Relaxed structures: amorphous Fe77B13Mo10

A learned potential made each cell by melting and quenching, and DFT then relaxed it at 0 K.

A cell of the glass, with its volume free (B12Fe75Mo10), relaxed in r2SCAN:
97
Lattice="10.3945 0 0 0 10.3945 0 0 0 10.3945" pbc="T T T"
Fe 8.96 6.715 0.114
B 0.665 6.678 0.204
Fe 8.263 0.864 0.308
Fe 1.321 2.15 0.321
Fe 6.052 9.219 0.281
Fe 2.065 10.133 0.474
Fe 5.847 1.122 0.877
B 4.161 10.244 1.034
Fe 8.432 9.026 1.331
Fe 9.421 2.945 1.442
Fe 5.475 3.373 1.428
Fe 3.91 8.074 1.433
Fe 2.313 6.001 1.484
Fe 7.55 4.913 1.564
Fe 10.218 5.34 1.588
Fe 4.887 5.773 1.579
B 7.356 2.377 1.689
Fe 3.374 1.821 1.844
Fe 6.626 7.423 1.946
Fe 0.712 8.062 1.941
Mo 0.226 0.52 2.073
B 3.54 4.142 2.175
Fe 1.377 3.581 2.444
Fe 5.562 9.695 2.718
Fe 9.023 7.013 2.803
Fe 7.993 0.672 2.867
Mo 2.853 9.825 2.904
B 9.518 9.234 3.118
Fe 5.711 1.757 3.245
Fe 7.506 3.243 3.559
Fe 5.394 4.419 3.603
Fe 9.305 4.654 3.738
Fe 0.835 6.015 3.721
Fe 4.916 7.183 3.748
B 0.79 9.577 3.746
Fe 7.101 5.983 3.837
Fe 9.758 2.277 3.911
Fe 3.128 5.437 4.026
Fe 2.478 7.726 4.069
Mo 7.555 8.632 4.113
Fe 1.465 1.326 4.235
Mo 3.42 3.027 4.162
Fe 3.897 0.694 4.576
Fe 10.338 8.025 4.692
Fe 6.235 0.171 4.959
Fe 1.028 3.844 4.983
Fe 9.464 10.314 5.08
Fe 4.636 8.842 5.42
Fe 7.847 1.735 5.459
Fe 5.446 2.498 5.625
Fe 7.42 4.619 5.731
Mo 1.899 9.729 5.774
Fe 5.128 4.819 5.898
Fe 9.43 6.1 5.854
Fe 6.554 7.201 5.946
B 8.673 8.214 5.969
Fe 1.509 6.626 6.146
Fe 9.296 3.347 6.218
Fe 2.707 1.935 6.385
Fe 2.922 4.378 6.499
Fe 3.988 6.753 6.511
Fe 0.301 1.489 6.745
Fe 7.346 9.603 6.817
B 6.465 1.169 6.91
Mo 4.377 0.212 7.172
Fe 0.66 4.464 7.319
Mo 10.222 9.112 7.343
Fe 7.014 3.176 7.711
Fe 2.711 8.319 7.697
Fe 8.475 1.09 7.823
Fe 6.268 5.71 7.816
Fe 4.531 2.909 7.922
B 4.273 5.006 8.015
Mo 8.253 7.249 7.958
Fe 5.63 8.356 8.009
Fe 8.904 4.866 8.216
Fe 1.971 0.21 8.377
Fe 0.28 6.711 8.448
Fe 1.885 2.749 8.458
Fe 2.348 5.741 8.461
Fe 6.236 0.802 8.929
Fe 9.739 2.799 8.98
Fe 8.015 9.336 9.236
Fe 10.289 0.551 9.456
Mo 4.288 6.678 9.529
Fe 3.994 9.424 9.488
B 7.577 5.235 9.675
Fe 3.719 1.41 9.833
B 5.428 2.605 9.794
Fe 5.671 4.631 9.752
Fe 0.731 4.571 9.962
Fe 2.164 7.86 10.026
Fe 10.352 8.66 9.985
Fe 7.476 3.024 10.083
Fe 6.628 7.012 10.07
Mo 3.324 4.02 10.344
B 9.034 4.468 10.338

A cell of the glass, with its volume free (B14Fe79Mo10), relaxed in r2SCAN:
103
Lattice="10.5797 0 0 0 10.5797 0 0 0 10.5797" pbc="T T T"
Fe 6.176 3.716 0.107
Fe 1.087 4.97 0.104
Fe 4.183 2.306 0.322
Mo 7.819 5.748 0.282
Fe 6.998 1.653 0.921
Fe 1.354 2.748 0.928
Fe 3.638 4.492 0.907
Fe 10.048 6.655 0.937
B 2.873 0.762 1.025
Fe 3.578 6.856 1.12
Fe 7.784 8.137 1.108
Fe 1.401 8.158 1.171
Fe 0.81 0.079 1.331
Fe 5.792 5.724 1.493
Fe 8.598 10.468 1.494
Fe 6.167 9.828 1.678
Fe 9.434 2.123 1.801
Fe 3.534 9.267 1.757
Fe 4.701 1.023 2.211
Fe 7.751 3.917 2.298
Fe 10.01 4.656 2.323
Fe 1.727 5.272 2.284
Fe 9.902 8.714 2.366
Fe 5.5 3.325 2.569
Fe 5.465 7.623 2.821
Fe 3.222 3.106 2.93
Fe 8.293 6.697 2.946
Fe 4.012 5.402 3.15
Fe 2.522 0.805 3.157
Fe 7.152 1.071 3.384
Mo 0.836 2.754 3.421
Fe 2.786 7.46 3.371
Fe 0.306 6.875 3.454
Fe 7.646 9.155 3.487
Mo 9.917 0.439 3.772
Fe 6.362 5.359 3.793
Fe 1.358 9.357 3.752
Fe 4.93 9.749 3.817
Fe 9.058 2.868 4.115
Fe 4.896 1.606 4.597
Fe 6.933 3.151 4.739
Mo 1.735 5.139 4.786
Fe 8.983 5.202 4.764
B 1.241 0.868 4.924
Fe 9.499 8.274 4.92
Fe 6.949 7.352 5.02
B 3.677 8.511 4.985
Fe 4.549 3.942 5.099
B 8.462 10.184 5.125
Fe 2.671 2.445 5.203
Mo 4.391 6.51 5.437
B 10.434 6.547 5.533
Fe 6.349 10.479 5.616
Mo 3.208 10.524 5.712
Mo 1.675 7.764 5.802
B 5.372 8.573 5.819
Mo 0.194 2.899 5.903
Fe 6.722 5.081 6.137
Fe 8.307 1.363 6.163
Fe 10.531 10.253 6.23
Fe 7.753 8.909 6.652
Fe 6.243 2.64 6.933
Fe 8.551 6.518 6.862
Fe 2.332 4.063 7.006
Fe 0.314 5.371 7.046
B 5.063 0.581 7.077
Fe 8.789 3.848 7.12
Fe 3.781 8.493 7.128
Fe 1.622 1.275 7.219
B 1.776 9.625 7.153
Fe 3.883 2.237 7.287
Fe 4.717 4.729 7.386
B 6.854 0.524 7.596
Fe 5.936 7.056 7.566
Fe 10.256 8.085 7.629
Fe 2.991 6.338 7.841
Fe 10.017 1.616 7.992
B 1.914 8.176 8.039
Fe 5.739 9.371 8.254
Fe 8.881 10.155 8.302
Fe 3.355 10.446 8.432
Fe 7.089 4.865 8.524
B 1.585 5.181 8.72
Fe 0.572 3.425 8.774
B 5.341 3.43 8.816
Mo 7.735 2.105 8.939
Fe 5.4 1.319 9
Fe 9.648 5.785 8.973
Fe 7.853 7.731 8.994
Fe 0.92 9.81 9.109
Fe 3.136 3.8 9.268
Fe 1.039 7.064 9.465
Fe 4.948 5.724 9.631
Fe 2.06 1.411 9.671
Fe 3.327 8.145 9.684
B 2.839 5.881 9.907
Fe 7.242 10.114 10.017
Fe 9.777 0.975 10.261
Fe 9.726 8.84 10.329
Mo 9.239 3.693 10.426
B 2.473 9.974 10.526
Fe 4.605 10.382 10.523
Fe 5.623 7.99 10.566

A cell of the glass, with its volume free (B12Fe75Mo10), relaxed in r2SCAN:
97
Lattice="10.3955 0 0 0 10.3955 0 0 0 10.3955" pbc="T T T"
Fe 3.076 0.058 0.017
Fe 6.075 4.06 0.126
Fe 8.169 6.701 0.077
B 9.855 9.782 0.274
Fe 8.545 3.918 0.41
Fe 3.327 3.973 0.526
Fe 9.443 1.444 0.713
Fe 6.938 1.591 0.671
Fe 7.819 9.524 0.668
Fe 10.27 7.805 0.977
Fe 3.511 8.307 0.98
Fe 1.121 0.237 1.219
Fe 6.025 7.998 1.246
Mo 0.81 3.476 1.263
Mo 4.409 5.92 1.408
Fe 1.646 5.961 1.545
Mo 5.056 0.365 1.746
Fe 2.796 1.884 1.93
Fe 9.486 5.501 1.936
Fe 6.827 5.644 1.93
B 2.923 10.137 2.078
Fe 4.999 3.116 2.206
Fe 8.222 7.624 2.325
Fe 9.758 9.664 2.501
B 0.226 1.421 2.614
Fe 7.316 3.515 2.647
Fe 1.67 8.453 2.631
Fe 8.12 1.214 2.748
Fe 9.546 3.16 2.92
Fe 2.94 4.221 3.037
Fe 6.81 9.644 3.032
Fe 3.182 6.665 3.407
Mo 4.16 8.996 3.545
Fe 10.358 7.15 3.57
Fe 1.701 0.177 3.766
Fe 6.177 7.333 3.773
Fe 0.653 4.931 3.863
Fe 3.894 1.193 4.009
Fe 1.345 2.663 4.047
Fe 5.28 5.1 4.008
Fe 8.223 5.678 4.028
Mo 6.231 2.103 4.43
B 0.275 9.111 4.402
Mo 8.419 8.566 4.598
Mo 9.704 0.868 4.681
B 7.597 0.288 4.755
Fe 3.929 3.336 5.166
Fe 9.217 3.425 5.184
Fe 1.85 7.806 5.256
Fe 2.57 5.416 5.375
Fe 5.934 9.617 5.371
Fe 4.539 7.326 5.509
Fe 6.944 4.378 5.673
Fe 3.374 9.708 5.819
Fe 9.769 5.74 5.869
Fe 2.235 1.638 5.997
Fe 7.085 6.923 6.249
Fe 0.955 10.119 6.166
Fe 10.037 8.087 6.361
Fe 4.789 1.219 6.451
Fe 7.642 1.617 6.457
Fe 0.993 3.747 6.556
Fe 4.767 5.218 6.551
Fe 7.98 9.518 6.884
Fe 9.927 1.635 7.114
Fe 8.568 3.89 7.445
B 2.776 5.101 7.375
Fe 3.288 7.113 7.528
Fe 5.026 8.976 7.486
Mo 5.821 3.198 7.638
Fe 1.003 6.419 7.615
B 5.403 6.922 7.571
B 9.92 9.772 7.552
Fe 3.288 3.115 7.688
Fe 1.713 8.792 7.883
B 1.443 2.137 7.954
B 10.266 4.809 8.036
Fe 8.814 6.329 8.03
Fe 3.132 0.504 8.064
Fe 6.31 0.522 8.184
Fe 6.63 5.469 8.478
Fe 6.977 8.089 8.848
Fe 8.57 0.246 9.004
Fe 4.24 5.095 8.968
Mo 0.716 0.325 9.102
Fe 7.712 2.46 9.072
Fe 10.211 2.996 9.118
Fe 1.76 4.437 9.051
Fe 9.685 8.31 9.059
B 3.441 8.867 9.078
Fe 4.711 7.35 9.514
Mo 4.73 2.055 9.808
Fe 1.921 7.332 9.825
Fe 2.151 2.211 9.904
Fe 5.284 9.709 9.897
Fe 10.33 5.665 9.981
B 6.155 6.21 10.383

A cell of the glass, with its volume free (B14Fe79Mo10), relaxed in r2SCAN:
103
Lattice="10.5381 0 0 0 10.5381 0 0 0 10.5381" pbc="T T T"
Fe 6.881 1.289 0.027
Fe 4.165 5.698 0.23
Fe 4.171 8.23 0.206
Mo 1.94 4.005 0.31
Fe 9.319 1.356 0.471
B 6.349 3.218 0.479
Fe 8.705 9.429 0.511
B 1.838 8.315 0.779
Fe 0.468 10.034 1.071
B 3.219 2.067 1.243
Fe 6.522 7.235 1.23
Fe 9.994 3.45 1.362
Mo 3.009 10.293 1.446
Fe 9.915 7.435 1.578
Fe 8.279 5.396 1.735
Fe 5.261 1.805 1.822
Fe 1.23 1.856 1.823
Fe 5.556 9.66 1.811
Fe 5.855 4.673 1.909
Fe 2.023 6.174 1.921
B 10.527 5.308 2.036
Fe 7.609 0.235 2.231
Fe 7.604 2.781 2.246
B 7.796 8.673 2.261
Fe 3.618 4.03 2.38
Fe 4.33 6.865 2.373
Fe 1.628 8.398 2.728
Fe 1.297 3.952 3.017
Fe 9.664 1.492 3.061
B 6.278 6.427 3.25
Fe 9.587 9.216 3.294
Fe 1.278 0.102 3.431
Fe 3.32 1.612 3.379
Fe 8.372 6.998 3.527
Fe 9.508 4.082 3.681
Mo 0.291 6.459 3.913
Fe 5.76 0.664 4.03
Fe 7.29 4.694 4.017
B 2.519 5.267 3.97
Mo 3.757 9.369 3.969
Fe 5.468 3.044 4.057
B 5.082 7.458 4.198
Fe 6.677 8.875 4.154
B 7.572 2.606 4.408
Fe 4.783 5.341 4.409
Fe 2.881 7.19 4.464
Fe 8.073 0.518 4.565
Fe 0.88 2.239 4.624
Fe 3.03 3.415 4.837
Fe 1.086 8.799 4.954
Mo 10.284 0.154 5.403
Fe 6.812 6.624 5.37
Fe 2.622 0.692 5.505
B 4.416 1.793 5.462
Fe 0.811 4.468 5.508
Fe 9.135 2.719 5.763
Fe 9.009 8.17 5.836
Fe 9.204 5.544 5.922
B 6.783 10.328 5.891
Fe 6.501 1.835 6.189
Fe 4.734 7.61 6.202
Fe 4.753 10.279 6.177
Fe 0.867 6.911 6.287
Fe 7.152 4.149 6.358
Mo 3.032 5.498 6.385
Fe 4.737 3.568 6.504
Fe 2.688 8.574 6.745
Fe 8.533 0.04 7.015
Fe 6.616 8.658 7.028
Mo 2.096 2.899 7.197
B 10.349 3.47 7.311
Fe 0.254 1.393 7.372
Fe 5.413 5.562 7.524
Fe 0.342 9.149 7.472
Fe 7.582 6.515 7.641
Fe 2.334 0.184 7.761
Fe 4.289 1.646 7.907
Fe 6.399 0.427 8.141
Fe 9.867 6.891 8.082
Mo 1.071 5.119 8.227
Mo 8.503 2.137 8.307
Fe 8.856 4.641 8.335
B 1.445 7.505 8.254
Fe 4.481 9.285 8.367
Fe 3.516 6.937 8.49
Fe 8.471 8.788 8.546
Fe 6.156 3.142 8.655
Fe 3.588 4.291 8.756
Fe 5.858 7.349 9.144
Fe 10.331 0.093 9.219
B 8.215 0.176 9.37
Fe 0.069 2.974 9.453
Fe 2.213 9.16 9.48
Mo 2.079 1.48 9.849
Fe 0.018 8.185 9.909
Fe 6.374 5.16 9.98
Fe 4.514 0.466 10.101
Fe 1.915 6.592 10.143
Fe 8.264 6.856 10.065
Fe 6.488 9.426 10.06
Fe 8.209 3.718 10.442
Fe 4.447 3.037 10.459
Fe 10.192 5.484 10.484
